Relaxed surfaces of HfTa2C3 (Immm)

Miller indices refer to the conventional cell with roughly a = 3.2 Å, b = 4.5 Å, c = 9.6 Å. A slab's termination, or an adsorbate's site, needn't be the most stable one. Unless it was free, the lattice is the bulk crystal's, which may come from another functional.

A (010) slab with O added as an adsorbate (24 C, 8 Hf, 1 O and 16 Ta atoms), relaxed in RPBE with the first 24 atoms held:
49
Lattice="6.4313 0 0 0 9.6488 0 0 0 21.8238" pbc="T T F"
C 1.608 1.674 6.224
C 4.823 1.674 6.224
C 1.608 4.824 6.216
C 4.823 4.824 6.216
C 1.608 7.974 6.224
C 4.823 7.974 6.224
Hf 0 0 6.269
Hf 3.216 0 6.269
Ta 0 3.239 6.425
Ta 3.216 3.239 6.425
Ta 0 6.41 6.425
Ta 3.216 6.41 6.425
C 0 0 8.445
C 3.216 0 8.445
C 0 3.188 8.502
C 3.216 3.188 8.502
C 0 6.461 8.502
C 3.216 6.461 8.502
Ta 1.608 1.574 8.567
Ta 4.823 1.574 8.567
Hf 1.608 4.824 8.597
Hf 4.823 4.824 8.597
Ta 1.608 8.075 8.567
Ta 4.823 8.075 8.567
C 1.608 1.63 10.823
C 4.823 1.635 10.817
Ta 0.006 3.252 10.758
Ta 3.209 3.252 10.758
Ta 0.032 6.429 10.781
Ta 3.184 6.429 10.781
C 1.608 7.992 10.779
C 4.823 8.009 10.824
Hf 0.027 9.61 10.755
Hf 3.189 9.61 10.755
C 1.608 4.828 10.876
C 4.823 4.823 10.869
Ta 1.608 1.601 12.911
Ta 4.823 1.572 12.897
Ta 4.823 8.06 12.924
C 3.239 0.031 13.119
C 6.408 0.031 13.119
C 0.004 3.159 13.079
C 3.212 3.159 13.079
Hf 1.608 4.844 13.064
Hf 4.823 4.83 13.053
C 3.234 6.495 13.084
C 6.413 6.495 13.084
Ta 1.608 8.101 13.524
O 1.608 8.085 15.275

A (010) slab with O added as an adsorbate (24 C, 8 Hf, 1 O and 16 Ta atoms), relaxed in RPBE with the first 24 atoms held:
49
Lattice="6.4313 0 0 0 9.6488 0 0 0 21.8238" pbc="T T F"
C 1.608 1.674 6.224
C 4.823 1.674 6.224
C 1.608 4.824 6.216
C 4.823 4.824 6.216
C 1.608 7.974 6.224
C 4.823 7.974 6.224
Hf 0 0 6.269
Hf 3.216 0 6.269
Ta 0 3.239 6.425
Ta 3.216 3.239 6.425
Ta 0 6.41 6.425
Ta 3.216 6.41 6.425
C 0 0 8.445
C 3.216 0 8.445
C 0 3.188 8.502
C 3.216 3.188 8.502
C 0 6.461 8.502
C 3.216 6.461 8.502
Ta 1.608 1.574 8.567
Ta 4.823 1.574 8.567
Hf 1.608 4.824 8.597
Hf 4.823 4.824 8.597
Ta 1.608 8.075 8.567
Ta 4.823 8.075 8.567
Hf 0 0 10.71
Hf 3.216 0 10.711
C 1.61 1.636 10.804
C 4.822 1.636 10.804
Ta 0 3.282 10.826
Ta 3.216 3.275 10.791
Ta 0 6.367 10.826
Ta 3.216 6.374 10.791
C 1.61 8.013 10.804
C 4.822 8.013 10.804
C 1.608 4.824 10.918
C 4.823 4.824 10.918
Ta 1.61 1.568 12.88
Ta 4.821 1.568 12.88
Ta 1.61 8.081 12.88
Ta 4.821 8.081 12.88
C 0 3.011 12.963
C 0 6.637 12.963
C 0 0 13.079
C 3.216 0 13.092
C 3.216 3.154 13.125
C 3.216 6.494 13.125
Hf 1.53 4.824 13.282
Hf 4.902 4.824 13.282
O 0 4.824 14.667

A (010) slab (24 C, 8 Hf and 16 Ta atoms), relaxed in RPBE with the first 24 atoms held:
48
Lattice="6.4313 0 0 0 9.6488 0 0 0 21.8238" pbc="T T F"
C 1.608 1.674 6.224
C 4.823 1.674 6.224
C 1.608 4.824 6.216
C 4.823 4.824 6.216
C 1.608 7.974 6.224
C 4.823 7.974 6.224
Hf 0 0 6.269
Hf 3.216 0 6.269
Ta 0 3.239 6.425
Ta 3.216 3.239 6.425
Ta 0 6.41 6.425
Ta 3.216 6.41 6.425
C 0 0 8.445
C 3.216 0 8.445
C 0 3.188 8.502
C 3.216 3.188 8.502
C 0 6.461 8.502
C 3.216 6.461 8.502
Ta 1.608 1.574 8.567
Ta 4.823 1.574 8.567
Hf 1.608 4.824 8.597
Hf 4.823 4.824 8.597
Ta 1.608 8.075 8.567
Ta 4.823 8.075 8.567
Hf 0 0 10.725
Hf 3.216 0 10.725
C 1.608 1.637 10.821
C 4.823 1.637 10.821
Ta 0 3.255 10.757
Ta 3.215 3.255 10.757
Ta 0 6.394 10.757
Ta 3.215 6.394 10.757
C 1.608 8.012 10.821
C 4.823 8.012 10.821
C 1.608 4.825 10.879
C 4.823 4.825 10.879
Ta 1.608 1.583 12.897
Ta 4.823 1.583 12.897
Ta 1.608 8.066 12.897
Ta 4.823 8.066 12.897
C 0 0 13.105
C 3.216 0 13.105
C 0 3.151 13.095
C 3.216 3.151 13.095
Hf 1.608 4.825 13.054
Hf 4.823 4.825 13.054
C 0 6.499 13.094
C 3.216 6.499 13.094
